Relaxed structures from a DFT study of an O vacancy holding one H in amorphous In-Ga-Zn oxide (In:Ga:Zn = 5:1:6)

They can include metastable forms and reference structures, such as a clean host or a free molecule. Learned potentials proposed many of the starting structures, and made any amorphous part.

A periodic cell (Ga6HIn30O89Zn36, charge +1), relaxed in r2SCAN:
162
Lattice="12.7649 0 0 0 12.7649 0 0 0 12.7649" pbc="T T T"
Zn 3.296 6.764 0.161
Ga 1.909 0.034 0.328
O 3.082 4.42 0.282
Zn 7.189 8.354 0.314
O 7.33 10.433 0.376
O 8.574 6.963 0.542
Zn 10.313 7.84 0.487
O 9.364 12.545 0.484
O 5.646 3.007 0.732
Zn 5.932 4.959 0.691
O 5.188 6.746 0.731
Zn 9.084 2.462 0.923
Zn 3.687 2.719 0.868
O 0.039 4.838 0.931
O 9.656 4.384 1.001
O 11.072 2.056 1.198
Ga 11.379 3.869 1.557
O 10.123 9.566 1.596
O 4.135 9.832 1.593
O 5.469 0.065 1.657
O 2.175 6.738 1.723
Zn 1.902 4.681 1.803
O 0.637 9.312 1.837
In 0.146 7.068 1.88
O 2.156 12.225 2.039
O 11.822 12.308 1.987
In 5.999 10.669 2.08
Zn 6.304 1.945 2.185
O 8.166 1.579 2.326
O 10.861 6.696 2.314
O 6.776 8.618 2.286
In 8.9 5.85 2.39
O 6.828 5.469 2.497
Ga 5.81 7.075 2.45
Zn 8.807 12.516 2.465
O 3.194 2.408 2.74
In 11.852 10.458 2.817
Zn 8.647 9.225 2.93
In 2.517 10.227 2.867
In 3.715 0.419 3.024
In 11.604 1.229 3.218
O 11.701 3.395 3.332
O 7.762 11.036 3.29
Zn 2.879 6.72 3.551
O 2.12 4.899 3.767
O 8.92 4.169 3.899
O 4.809 6.842 3.916
O 4.185 11.256 3.888
O 6.329 2.719 3.96
O 8.753 7.524 3.983
O 0.285 7.208 4.056
O 9.761 0.581 4.193
O 0.832 10.629 4.175
Zn 8.406 2.152 4.272
Zn 6.976 4.57 4.265
In 10.888 7.42 4.31
O 2.756 8.599 4.29
O 10.924 9.527 4.372
O 0.309 1.086 4.682
In 2.84 3.1 4.749
Ga 10.554 3.939 4.683
Zn 0.917 8.795 4.966
O 3.769 1.075 5.102
Zn 0.602 5.347 5.073
O 11.337 5.5 5.123
Zn 7.394 11.087 5.231
In 4.535 8.374 5.347
Zn 0.596 12.108 5.372
In 5.71 1.804 5.748
O 6.488 9.097 5.828
O 1.165 3.574 5.927
O 7.211 5.75 5.903
In 4.137 11.824 5.887
O 6.147 12.431 5.882
O 10.621 2.664 5.984
Zn 9.937 12.685 6.029
O 4.486 3.576 6.142
In 8.132 7.723 6.074
Zn 12.524 2.194 6.15
O 7.657 2.608 6.285
O 8.982 10.826 6.282
Zn 5.335 5.343 6.356
O 10.236 7.795 6.434
O 4.041 6.727 6.51
In 10.933 9.852 6.477
O 11.741 11.884 6.497
O 0.316 9.05 6.784
O 2.111 11.989 6.756
O 4.021 9.909 6.913
Zn 11.155 6.093 6.972
O 0.322 5.82 7.214
Zn 7.939 4.428 7.321
O 9.769 5.092 7.781
In 2.015 10.012 7.757
O 9.23 0.215 7.867
Zn 10.403 3.175 7.879
In 5.977 9.477 7.933
In 1.141 4.002 8.044
In 7.713 1.507 8.086
O 2.548 2.214 8.088
Zn 0.36 7.517 8.086
Ga 2.244 0.468 8.2
O 5.635 1.391 8.172
O 12.258 2.67 8.204
O 6.111 4.631 8.226
O 8.045 8.917 8.23
In 4.427 3.175 8.369
Zn 12.115 11.838 8.413
In 3.691 6.702 8.522
In 8.631 11.062 8.521
O 10.677 10.428 8.593
O 2.952 4.786 8.714
O 2.16 8.097 8.76
O 5.431 7.78 8.937
O 8.777 3.006 9.02
O 6.425 11.192 8.984
O 0.669 0.284 9.228
O 0.596 10.436 9.248
O 3.288 12.132 9.263
Zn 10.185 6.017 9.47
O 11.73 7.298 9.477
Zn 5.167 12.618 9.527
In 6.426 5.759 9.947
O 8.398 6.377 10.13
Zn 8.306 8.305 10.078
In 11.438 9.304 10.14
In 0.022 1.962 10.296
O 0.858 3.86 10.437
Zn 1.667 11.644 10.376
O 4.535 3.17 10.478
O 4.442 6.097 10.596
Zn 9.78 2.98 10.712
Zn 1.842 7.985 10.665
O 8.511 11.449 10.699
In 2.927 4.503 10.932
Zn 4.971 8.014 10.929
O 10.92 1.44 10.951
O 10.615 4.836 11.047
H 0.567 8.95 10.972
O 6.186 0.708 11.227
O 6.72 8.645 11.218
Zn 6.684 10.659 11.17
O 9.761 8.805 11.326
O 1.715 6.243 11.408
In 6.317 2.798 11.487
Zn 8.306 0.373 11.587
In 12.549 5.534 11.616
O 4.883 11.268 11.668
O 6.981 4.783 11.761
O 3.333 8.444 11.772
O 8.355 2.27 11.887
O 11.544 10.892 11.884
Zn 8.865 5.473 12.011
O 0.59 0.873 12.18
O 1.884 11.102 12.207
In 9.413 10.554 12.539
Ga 5.026 0.085 12.565
In 0.297 9.675 12.636
Zn 3.63 10.143 12.561
In 11.396 0.307 12.734
O 3.439 1.01 12.689
O 12.153 7.534 12.69

A periodic cell (Ga6HIn30O89Zn36, charge +1), relaxed in HSE06:
162
Lattice="12.7649 0 0 0 12.7649 0 0 0 12.7649" pbc="T T T"
Zn 3.285 6.743 0.162
Ga 1.906 0.024 0.327
O 3.054 4.402 0.273
Zn 7.212 8.354 0.306
O 7.358 10.435 0.376
O 8.59 6.957 0.539
Zn 10.325 7.849 0.484
O 9.374 12.542 0.467
O 5.641 3.002 0.741
Zn 5.948 4.951 0.707
O 5.167 6.716 0.754
Zn 9.086 2.454 0.911
Zn 3.682 2.715 0.876
O 0.029 4.816 0.946
O 9.661 4.376 1.01
O 11.069 2.044 1.213
Ga 11.373 3.851 1.571
O 10.125 9.574 1.586
O 4.136 9.862 1.619
O 5.447 0.062 1.669
O 2.154 6.727 1.721
Zn 1.892 4.682 1.811
O 0.625 9.322 1.815
In 0.141 7.085 1.877
In 6.013 10.673 2.039
O 2.152 12.23 2.037
O 11.778 12.302 2.003
Zn 6.295 1.926 2.191
O 8.16 1.57 2.307
O 10.862 6.701 2.313
O 6.768 8.62 2.259
In 8.912 5.851 2.377
Ga 5.811 7.079 2.45
O 6.846 5.486 2.504
Zn 8.81 12.515 2.457
O 3.207 2.408 2.756
In 11.858 10.454 2.808
Zn 8.633 9.231 2.898
In 2.521 10.244 2.883
In 3.692 0.421 3.039
In 11.588 1.219 3.229
O 11.696 3.378 3.338
O 7.742 11.038 3.28
Zn 2.88 6.734 3.539
O 2.137 4.904 3.777
O 8.936 4.173 3.89
O 4.809 6.874 3.913
O 4.132 11.286 3.914
O 6.345 2.71 3.966
O 0.278 7.212 4.037
O 8.758 7.536 3.96
O 9.749 0.591 4.199
Zn 8.407 2.156 4.25
O 0.831 10.637 4.154
Zn 6.999 4.565 4.26
In 10.886 7.426 4.296
O 2.756 8.609 4.296
O 10.97 9.518 4.375
O 0.279 1.065 4.682
Ga 10.562 3.95 4.681
In 2.872 3.121 4.753
Zn 0.9 8.805 4.941
O 3.779 1.096 5.11
Zn 0.611 5.351 5.079
O 11.338 5.514 5.111
Zn 7.386 11.103 5.228
In 4.518 8.371 5.362
Zn 0.594 12.096 5.381
In 5.717 1.809 5.748
O 6.475 9.071 5.846
O 1.195 3.569 5.924
O 7.22 5.757 5.9
In 4.126 11.839 5.895
O 6.127 12.438 5.88
O 10.64 2.689 5.984
In 8.12 7.721 6.025
Zn 9.938 12.66 6.031
Zn 12.538 2.212 6.133
O 4.505 3.579 6.147
O 7.653 2.623 6.285
O 8.98 10.814 6.267
Zn 5.351 5.349 6.383
O 10.205 7.803 6.406
O 4.057 6.73 6.527
In 10.919 9.844 6.475
O 11.739 11.86 6.499
O 0.326 9.052 6.77
O 2.12 11.994 6.772
O 4.016 9.917 6.909
Zn 11.147 6.11 6.959
O 0.322 5.809 7.21
Zn 7.953 4.442 7.326
In 2.015 9.997 7.738
O 9.783 5.103 7.79
O 9.191 0.193 7.856
Zn 10.438 3.198 7.875
In 5.978 9.475 7.938
In 1.161 3.998 8.031
In 7.734 1.532 8.069
O 2.569 2.218 8.094
Zn 0.369 7.516 8.07
Ga 2.251 0.476 8.212
O 5.666 1.417 8.18
O 12.288 2.684 8.213
O 6.121 4.64 8.239
O 8.037 8.947 8.254
In 4.438 3.178 8.373
Zn 12.139 11.818 8.41
In 3.689 6.701 8.527
In 8.625 11.055 8.523
O 10.678 10.43 8.589
O 2.954 4.786 8.717
O 2.162 8.087 8.758
O 5.4 7.806 8.945
O 8.811 2.997 9.007
O 6.416 11.188 8.979
O 0.678 0.287 9.23
O 0.632 10.434 9.235
O 3.308 12.171 9.281
O 11.686 7.343 9.403
Zn 10.178 6.023 9.485
Zn 5.19 12.64 9.505
In 6.415 5.733 9.971
O 8.374 6.371 10.133
Zn 8.279 8.299 10.088
In 11.411 9.3 10.129
In 0.037 1.953 10.301
Zn 1.698 11.636 10.365
O 4.558 3.194 10.473
O 0.873 3.832 10.467
O 4.443 6.094 10.589
Zn 9.783 2.969 10.71
Zn 1.831 7.97 10.664
O 8.502 11.442 10.694
In 2.928 4.495 10.929
Zn 4.952 8.016 10.922
O 10.946 1.457 10.969
H 0.531 8.949 10.958
O 10.629 4.846 11.056
O 6.7 8.643 11.232
Zn 6.679 10.655 11.17
O 6.173 0.705 11.251
O 9.755 8.809 11.328
O 1.7 6.222 11.39
In 6.308 2.787 11.51
Zn 8.286 0.361 11.598
In 12.566 5.479 11.656
O 4.892 11.247 11.722
O 6.981 4.764 11.768
O 3.315 8.431 11.783
O 8.346 2.266 11.875
O 11.543 10.883 11.877
Zn 8.864 5.472 12.008
O 0.583 0.858 12.192
O 1.878 11.095 12.206
In 9.425 10.56 12.523
Ga 5.007 0.08 12.576
In 0.29 9.676 12.62
Zn 3.615 10.125 12.581
In 11.397 0.313 12.742
O 3.428 1.006 12.691
O 12.164 7.515 12.69

A periodic cell (Ga6HIn30O89Zn36, charge +1), relaxed in r2SCAN:
162
Lattice="12.7649 0 0 0 12.7649 0 0 0 12.7649" pbc="T T T"
O 3.414 0.977 0.016
Zn 3.259 6.659 0.168
O 3.024 4.468 0.267
Zn 7.093 8.326 0.339
Ga 1.898 0.015 0.445
O 7.273 10.423 0.418
O 8.461 6.884 0.541
O 9.323 12.576 0.509
O 5.655 2.981 0.604
Zn 5.943 4.922 0.613
Zn 10.153 7.836 0.557
O 5.175 6.714 0.717
Zn 9.065 2.424 0.83
Zn 3.717 2.756 0.766
O 9.648 4.353 1
O 0.064 4.725 1.013
O 11.09 2.022 1.133
Ga 11.346 3.816 1.581
O 0.372 9.168 1.641
O 10.02 9.541 1.613
O 5.461 0.072 1.731
O 2.132 6.681 1.743
O 4.084 9.829 1.694
Zn 1.938 4.58 1.902
In 0.123 7.021 1.882
O 11.864 12.277 1.896
Zn 6.293 2.047 2.126
In 5.956 10.671 2.143
O 2.127 12.279 2.17
O 8.141 1.636 2.296
O 10.839 6.717 2.292
O 6.722 8.6 2.316
In 8.864 5.812 2.383
Ga 5.768 7.037 2.448
O 6.788 5.442 2.49
Zn 8.713 12.543 2.461
O 3.112 2.522 2.668
In 11.808 10.409 2.732
In 3.736 0.506 3.017
Zn 8.572 9.207 2.972
In 2.585 10.316 3.036
In 11.599 1.165 3.161
O 11.648 3.331 3.336
O 7.731 11.034 3.328
Zn 2.832 6.779 3.567
O 6.297 2.818 3.922
O 8.904 4.214 3.927
O 2.121 4.94 3.86
O 4.765 6.85 3.92
O 8.739 7.479 3.984
O 4.232 11.34 4.004
O 9.719 0.592 4.119
O 0.272 7.252 4.082
O 0.769 10.579 4.105
Zn 8.405 2.217 4.216
Zn 6.936 4.654 4.304
In 10.877 7.45 4.291
O 2.745 8.624 4.383
O 10.886 9.563 4.364
O 0.281 1.045 4.636
In 2.856 3.12 4.744
Ga 10.552 3.964 4.681
O 3.804 1.171 5.01
Zn 0.895 8.821 5.033
Zn 0.62 5.373 5.131
O 11.36 5.516 5.12
Zn 7.353 11.083 5.263
In 4.553 8.341 5.396
Zn 0.578 12.068 5.358
In 5.751 1.853 5.677
O 6.531 9.059 5.852
O 6.268 12.552 5.945
Zn 9.886 12.6 5.874
O 10.608 2.676 5.958
O 1.196 3.518 5.964
O 7.133 5.738 5.955
In 4.202 11.986 6.04
Zn 12.514 2.162 6.091
In 8.134 7.654 6.078
O 7.673 2.581 6.269
O 4.45 3.448 6.34
O 8.942 10.84 6.343
O 10.239 7.851 6.408
O 11.661 11.895 6.398
In 10.954 9.877 6.491
Zn 5.269 5.263 6.582
O 4.008 6.705 6.577
O 2.072 11.929 6.658
O 0.371 9.162 6.901
O 4.118 9.92 6.907
Zn 11.184 6.191 6.967
O 0.35 5.854 7.225
Zn 7.903 4.46 7.431
O 9.731 5.24 7.703
Zn 10.494 3.38 7.788
In 2.161 10.039 7.792
O 9.5 0.147 7.939
O 4.204 0.508 7.887
In 8.019 1.545 8.049
In 1.131 3.986 8.039
In 5.976 9.423 7.96
O 12.244 2.671 8.127
Zn 0.335 7.558 8.127
Ga 2.323 0.228 8.245
O 6.1 4.614 8.296
O 8.042 8.886 8.305
Zn 11.436 12.35 8.331
In 4.295 2.823 8.471
In 3.568 6.688 8.584
O 10.748 10.443 8.631
In 8.625 10.994 8.559
O 2.155 2.021 8.668
O 2.955 4.696 8.685
O 8.96 3.118 8.936
O 2.078 8.167 8.88
O 5.345 7.763 8.978
O 6.452 11.158 8.983
O 6.263 1.813 9.055
O 0.36 12.711 9.125
Zn 5.487 0.015 9.317
O 2.624 11.407 9.3
O 11.591 7.364 9.368
Zn 10.132 6.006 9.477
In 6.352 5.795 9.961
In 0.168 1.834 10.062
O 8.355 6.372 10.156
Zn 8.22 8.284 10.165
In 11.288 9.276 10.226
O 0.83 3.756 10.467
O 4.364 3.062 10.552
O 4.346 6.086 10.619
Zn 1.313 11.859 10.63
Zn 9.859 2.908 10.653
O 8.483 11.4 10.717
O 11.046 1.413 10.841
Zn 1.592 8.047 10.785
In 2.868 4.49 10.908
Zn 4.841 8.032 10.95
O 10.561 4.765 11.005
In 6.323 2.699 11.234
Zn 6.604 10.666 11.215
O 1.519 6.213 11.316
O 6.61 8.635 11.252
O 6.217 0.585 11.42
O 9.67 8.782 11.441
Zn 8.212 0.325 11.649
O 6.939 4.7 11.677
In 12.532 5.133 11.667
O 8.39 2.244 11.781
O 3.196 8.365 11.834
O 4.814 11.191 11.778
H 12.225 7.579 11.889
O 11.454 10.976 11.878
O 0.671 0.648 11.99
Zn 8.814 5.403 11.98
O 1.898 11.096 12.343
In 0.325 9.735 12.437
Ga 4.983 0.022 12.643
In 11.382 0.304 12.64
O 11.844 7.046 12.604
Zn 3.578 10.045 12.635
In 9.341 10.578 12.598

A periodic cell (Ga6HIn30O89Zn36, charge +1), relaxed in HSE06:
162
Lattice="12.7649 0 0 0 12.7649 0 0 0 12.7649" pbc="T T T"
O 3.404 0.977 0.009
Zn 3.241 6.646 0.17
O 3.005 4.456 0.258
Zn 7.127 8.328 0.332
Ga 1.903 0.002 0.446
O 7.314 10.427 0.417
O 8.487 6.886 0.536
O 9.328 12.581 0.503
O 5.646 2.978 0.604
Zn 5.944 4.918 0.611
Zn 10.175 7.848 0.552
O 5.149 6.691 0.731
Zn 9.067 2.416 0.826
Zn 3.709 2.754 0.777
O 9.655 4.344 1.006
O 0.055 4.706 1.012
O 11.087 2.01 1.155
Ga 11.345 3.802 1.588
O 0.302 9.152 1.599
O 10.019 9.556 1.602
O 5.443 0.076 1.742
O 2.109 6.678 1.745
O 4.09 9.866 1.728
Zn 1.925 4.59 1.901
In 0.113 7.029 1.877
O 11.835 12.274 1.921
Zn 6.287 2.037 2.126
In 5.977 10.677 2.086
O 2.144 12.284 2.169
O 8.134 1.632 2.289
O 10.843 6.714 2.288
O 6.713 8.602 2.284
In 8.876 5.81 2.363
Ga 5.766 7.04 2.44
O 6.804 5.46 2.482
Zn 8.716 12.545 2.455
O 3.135 2.519 2.686
In 11.812 10.406 2.727
Zn 8.556 9.216 2.925
In 3.728 0.512 3.042
In 2.62 10.346 3.086
In 11.585 1.159 3.176
O 11.65 3.322 3.338
O 7.706 11.037 3.318
Zn 2.835 6.793 3.558
O 6.302 2.813 3.926
O 8.919 4.215 3.91
O 2.141 4.942 3.865
O 4.766 6.884 3.912
O 8.747 7.488 3.939
O 9.71 0.595 4.125
O 0.269 7.253 4.066
O 0.779 10.581 4.079
O 4.198 11.384 4.052
Zn 8.407 2.218 4.205
Zn 6.954 4.645 4.279
In 10.878 7.452 4.273
O 2.751 8.633 4.401
O 10.936 9.548 4.371
O 0.251 1.02 4.644
In 2.884 3.138 4.747
Ga 10.56 3.976 4.674
O 3.813 1.2 5.022
Zn 0.88 8.83 5.016
Zn 0.625 5.383 5.129
O 11.354 5.532 5.108
Zn 7.344 11.108 5.257
In 4.542 8.329 5.421
Zn 0.566 12.047 5.366
In 5.761 1.858 5.676
O 10.63 2.695 5.95
O 7.144 5.728 5.928
O 6.523 9.019 5.874
Zn 9.885 12.588 5.88
O 1.225 3.516 5.956
In 8.112 7.629 5.99
O 6.248 12.563 5.951
Zn 12.531 2.184 6.073
In 4.19 12.006 6.07
O 7.677 2.567 6.27
O 8.93 10.842 6.336
O 4.469 3.437 6.368
O 10.189 7.851 6.375
O 11.647 11.862 6.401
In 10.919 9.862 6.492
Zn 5.294 5.254 6.61
O 4.032 6.694 6.594
O 2.066 11.925 6.668
O 0.385 9.164 6.896
O 4.127 9.922 6.917
Zn 11.169 6.21 6.955
O 0.346 5.845 7.203
Zn 7.926 4.467 7.429
O 9.749 5.23 7.71
Zn 10.511 3.379 7.78
In 2.17 10.029 7.787
O 4.179 0.491 7.911
O 9.475 0.137 7.951
In 1.147 3.992 8.019
In 5.992 9.416 7.971
In 8.02 1.554 8.05
O 12.268 2.702 8.135
Zn 0.363 7.548 8.099
Ga 2.293 0.218 8.256
O 6.151 4.644 8.303
Zn 11.434 12.316 8.328
O 8.043 8.933 8.353
In 4.267 2.786 8.473
In 3.584 6.682 8.59
O 10.744 10.425 8.632
In 8.62 10.997 8.572
O 2.16 2.021 8.655
O 2.948 4.702 8.688
O 8.985 3.098 8.928
O 2.095 8.155 8.868
O 6.262 1.81 9.04
O 5.34 7.775 8.989
O 6.443 11.157 8.984
O 0.344 12.748 9.124
Zn 5.495 0.016 9.308
O 11.576 7.362 9.296
O 2.566 11.391 9.302
Zn 10.128 5.993 9.484
In 6.36 5.794 9.97
In 0.156 1.854 10.062
O 8.353 6.379 10.168
Zn 8.219 8.291 10.185
In 11.302 9.236 10.197
O 4.372 3.077 10.532
O 0.846 3.743 10.496
O 4.354 6.079 10.607
Zn 1.276 11.871 10.64
Zn 9.85 2.907 10.66
O 8.472 11.404 10.72
Zn 1.613 8.035 10.774
O 11.067 1.446 10.881
In 2.87 4.488 10.902
O 10.576 4.765 11.012
Zn 4.838 8.023 10.956
In 6.31 2.698 11.238
Zn 6.603 10.662 11.223
O 1.514 6.203 11.31
O 6.603 8.635 11.268
O 6.196 0.592 11.425
O 9.702 8.798 11.437
Zn 8.192 0.323 11.664
O 6.936 4.692 11.671
In 12.544 5.112 11.68
O 8.373 2.245 11.779
O 3.195 8.362 11.847
O 4.83 11.175 11.85
H 12.246 7.556 11.894
O 11.452 11.017 11.88
O 0.672 0.635 12.001
Zn 8.816 5.404 11.976
In 0.282 9.754 12.42
O 1.876 11.08 12.352
O 11.853 7.025 12.597
In 9.369 10.595 12.576
Ga 4.971 0.031 12.654
In 11.388 0.315 12.656
Zn 3.554 10.038 12.666

A periodic cell (Ga6HIn30O89Zn36, charge +1), relaxed in r2SCAN:
162
Lattice="12.7649 0 0 0 12.7649 0 0 0 12.7649" pbc="T T T"
Zn 3.216 6.67 0.12
O 2.973 4.409 0.243
Zn 7.185 8.337 0.295
O 7.342 10.4 0.393
Ga 1.927 12.667 0.397
O 8.562 6.93 0.532
Zn 10.309 7.781 0.476
O 9.37 12.515 0.508
O 5.614 2.949 0.624
Zn 5.887 4.889 0.604
Zn 3.664 2.693 0.745
O 5.123 6.677 0.681
Zn 9.069 2.41 0.868
O 9.619 4.345 1.015
O 0.046 4.747 1.012
O 11.089 2.031 1.152
Ga 11.334 3.839 1.59
O 10.104 9.492 1.592
O 5.456 0.021 1.737
O 2.15 6.653 1.74
O 4.104 9.78 1.678
O 0.559 9.226 1.805
Zn 1.927 4.581 1.886
In 0.139 7.035 1.93
O 11.839 12.293 1.978
Zn 6.247 1.979 2.13
In 5.979 10.625 2.099
O 2.122 12.21 2.133
O 8.099 1.567 2.25
O 6.752 8.568 2.258
O 6.791 5.454 2.419
In 8.87 5.841 2.392
O 10.865 6.625 2.355
Ga 5.738 7.046 2.389
Zn 8.745 12.496 2.439
O 3.14 2.454 2.663
In 11.845 10.419 2.777
Zn 8.622 9.188 2.919
In 3.709 0.43 3.022
In 2.531 10.241 2.971
In 11.602 1.202 3.203
O 11.639 3.368 3.349
O 7.749 10.994 3.304
Zn 2.841 6.727 3.576
O 2.098 4.894 3.85
O 6.351 2.775 3.937
O 4.777 6.847 3.892
O 8.88 4.206 3.951
O 8.744 7.484 3.975
O 4.166 11.287 4.006
O 9.699 0.61 4.108
Zn 8.406 2.212 4.123
O 0.276 7.217 4.136
Zn 6.871 4.66 4.206
O 0.781 10.607 4.167
In 10.88 7.413 4.333
O 2.731 8.584 4.352
O 10.896 9.536 4.371
O 0.353 1.072 4.617
In 2.828 3.064 4.725
Ga 10.537 3.976 4.707
O 3.814 1.148 5.006
Zn 0.898 8.828 5.02
Zn 0.591 5.331 5.158
O 11.34 5.504 5.222
Zn 7.356 11.077 5.238
In 4.54 8.36 5.363
Zn 0.6 12.098 5.387
In 5.764 1.824 5.697
O 7.001 5.807 5.819
O 6.51 9.09 5.824
O 10.639 2.594 5.9
O 6.243 12.526 5.908
Zn 9.872 12.676 5.896
O 1.223 3.516 6.001
In 8.105 7.695 6.05
In 4.185 11.978 6.022
Zn 12.571 2.132 6.104
O 4.447 3.429 6.312
O 8.943 10.896 6.343
O 7.662 2.58 6.369
O 10.206 7.868 6.413
O 11.654 11.946 6.389
Zn 5.164 5.273 6.508
O 3.941 6.732 6.546
In 10.94 9.914 6.475
O 2.088 11.981 6.707
O 0.38 9.209 6.884
O 4.117 9.932 6.897
Zn 7.743 4.465 7.089
Zn 11.081 6.227 7.098
O 0.279 5.789 7.284
O 9.583 5.089 7.467
Zn 10.533 3.268 7.7
In 2.176 10.079 7.799
O 4.244 0.572 7.916
Zn 0.482 7.551 7.927
O 9.507 0.205 7.963
In 5.97 9.431 7.954
O 12.272 2.586 8.121
In 1.115 3.962 8.091
In 8.11 1.671 8.199
O 6.079 4.627 8.226
O 8.034 8.882 8.248
Ga 2.366 0.238 8.32
Zn 11.449 12.381 8.332
In 4.33 2.846 8.473
In 3.586 6.678 8.579
O 10.755 10.457 8.614
In 8.638 11.007 8.553
O 2.965 4.681 8.668
O 2.162 2.015 8.783
O 2.115 8.174 8.807
O 11.507 7.428 9.034
O 5.337 7.768 8.966
O 6.467 11.159 8.986
O 6.328 1.853 9.131
O 9.221 3.136 9.141
O 0.366 12.676 9.163
Zn 5.543 0.038 9.316
O 2.656 11.408 9.336
Zn 9.537 5.154 9.383
H 11.6 6.754 9.722
In 6.295 5.732 9.962
In 0.235 1.81 10.13
O 8.278 6.326 10.137
Zn 8.32 8.242 10.086
In 11.456 9.344 10.203
O 0.753 3.813 10.483
O 4.399 3.099 10.551
O 4.334 6.08 10.615
Zn 1.226 11.708 10.63
Zn 1.584 8.105 10.695
O 8.519 11.387 10.706
O 11.115 1.321 10.9
Zn 10.024 2.845 10.906
In 2.839 4.467 10.89
Zn 4.88 8.032 10.953
O 10.578 4.834 11.062
O 1.57 6.249 11.212
O 6.678 8.596 11.208
Zn 6.646 10.629 11.192
In 6.328 2.663 11.294
O 9.774 8.764 11.319
O 6.24 0.548 11.437
Zn 8.239 0.283 11.689
O 6.944 4.671 11.698
In 12.556 5.339 11.745
O 8.41 2.209 11.817
O 3.188 8.36 11.771
O 4.86 11.12 11.81
O 0.697 0.609 12.012
Zn 8.792 5.42 12.039
O 11.532 10.907 11.971
O 1.826 10.959 12.331
In 0.265 9.488 12.55
Zn 3.558 10.015 12.627
In 9.412 10.518 12.558
Ga 5.001 12.73 12.644
In 11.437 0.252 12.716
O 3.426 0.904 12.747
O 12.126 7.373 12.681

A periodic cell (Ga6HIn30O89Zn36, charge +1), relaxed in HSE06:
162
Lattice="12.7649 0 0 0 12.7649 0 0 0 12.7649" pbc="T T T"
Zn 3.209 6.657 0.126
O 2.958 4.396 0.236
Zn 7.213 8.328 0.28
O 7.38 10.398 0.388
Ga 1.93 12.659 0.398
O 8.584 6.921 0.523
Zn 10.321 7.794 0.463
O 9.377 12.516 0.497
O 5.609 2.942 0.626
Zn 5.896 4.88 0.61
O 5.108 6.65 0.702
Zn 3.66 2.692 0.762
Zn 9.073 2.4 0.856
O 9.63 4.334 1.018
O 0.036 4.731 1.003
O 11.088 2.018 1.166
Ga 11.338 3.82 1.589
O 10.106 9.504 1.577
O 2.127 6.651 1.74
O 4.108 9.82 1.717
O 5.436 0.02 1.754
O 0.52 9.225 1.782
Zn 1.909 4.596 1.881
In 0.13 7.058 1.918
In 6.002 10.625 2.036
O 11.808 12.288 1.993
Zn 6.241 1.962 2.132
O 2.129 12.221 2.133
O 8.094 1.557 2.231
O 6.749 8.567 2.223
O 6.814 5.468 2.42
In 8.889 5.839 2.372
O 10.869 6.631 2.35
Ga 5.747 7.046 2.387
Zn 8.75 12.493 2.431
O 3.164 2.451 2.685
In 11.848 10.417 2.773
Zn 8.61 9.193 2.877
In 3.695 0.435 3.05
In 2.552 10.274 3.014
In 11.593 1.193 3.212
O 11.643 3.354 3.345
O 7.726 10.994 3.291
Zn 2.846 6.745 3.561
O 6.371 2.767 3.942
O 8.902 4.203 3.932
O 2.121 4.898 3.852
O 4.781 6.882 3.885
O 8.752 7.491 3.941
O 9.693 0.615 4.11
Zn 8.415 2.214 4.089
O 0.271 7.221 4.118
O 0.781 10.61 4.148
O 4.106 11.333 4.061
Zn 6.904 4.653 4.193
In 10.881 7.417 4.316
O 2.734 8.595 4.365
O 10.934 9.525 4.376
O 0.318 1.047 4.625
In 2.86 3.088 4.733
Ga 10.551 3.98 4.697
O 3.825 1.18 5.021
Zn 0.885 8.835 5.005
Zn 0.601 5.343 5.152
O 11.339 5.516 5.2
Zn 7.34 11.095 5.23
In 4.526 8.353 5.384
Zn 0.587 12.079 5.399
In 5.778 1.832 5.696
O 7.025 5.796 5.808
O 6.501 9.059 5.839
O 10.654 2.613 5.895
O 6.222 12.538 5.912
Zn 9.867 12.669 5.902
O 1.249 3.517 5.994
In 8.09 7.68 5.982
Zn 12.583 2.156 6.09
In 4.168 12.006 6.054
O 4.468 3.422 6.341
O 8.929 10.899 6.336
O 7.658 2.578 6.391
O 10.167 7.869 6.386
O 11.635 11.918 6.393
Zn 5.195 5.267 6.542
In 10.907 9.905 6.472
O 3.969 6.723 6.561
O 2.077 11.977 6.722
O 0.397 9.21 6.879
O 4.123 9.939 6.905
Zn 7.772 4.467 7.096
Zn 11.079 6.238 7.073
O 0.285 5.791 7.263
O 9.613 5.087 7.486
Zn 10.545 3.27 7.699
In 2.186 10.069 7.798
O 4.215 0.555 7.939
Zn 0.497 7.55 7.913
O 9.479 0.198 7.976
In 5.979 9.425 7.957
O 12.292 2.618 8.124
In 1.126 3.971 8.076
In 8.102 1.675 8.208
O 6.123 4.647 8.235
Ga 2.331 0.226 8.336
O 8.032 8.918 8.277
Zn 11.442 12.353 8.33
In 4.297 2.814 8.477
In 3.596 6.673 8.581
O 10.747 10.439 8.611
In 8.63 11.005 8.558
O 2.961 4.685 8.668
O 2.163 2.013 8.778
O 2.128 8.161 8.802
O 11.525 7.43 9.018
O 5.321 7.786 8.97
O 6.457 11.155 8.985
O 6.322 1.841 9.132
O 9.223 3.13 9.129
O 0.351 12.708 9.164
Zn 5.541 0.032 9.306
O 2.603 11.39 9.342
Zn 9.535 5.158 9.394
H 11.614 6.754 9.695
In 6.294 5.712 9.974
In 0.232 1.829 10.128
O 8.265 6.32 10.146
Zn 8.309 8.238 10.093
In 11.458 9.329 10.19
O 4.405 3.115 10.533
O 0.766 3.809 10.494
O 4.341 6.075 10.601
Zn 1.186 11.712 10.643
Zn 1.606 8.087 10.693
O 8.511 11.389 10.702
O 11.139 1.351 10.929
Zn 10.01 2.841 10.895
In 2.839 4.465 10.887
Zn 4.874 8.028 10.944
O 10.591 4.836 11.062
O 1.572 6.234 11.213
O 6.67 8.596 11.216
Zn 6.646 10.624 11.196
In 6.314 2.655 11.298
O 9.785 8.777 11.314
O 6.224 0.55 11.454
Zn 8.221 0.279 11.699
O 6.941 4.653 11.696
In 12.565 5.33 11.749
O 8.398 2.207 11.808
O 3.194 8.355 11.789
O 4.88 11.104 11.884
O 0.697 0.593 12.015
Zn 8.794 5.411 12.035
O 11.534 10.931 11.964
O 1.816 10.951 12.343
In 0.241 9.505 12.542
In 9.433 10.533 12.537
In 11.443 0.259 12.723
O 3.417 0.905 12.746
O 12.136 7.363 12.672
Zn 3.541 10.007 12.659
Ga 4.988 12.738 12.661
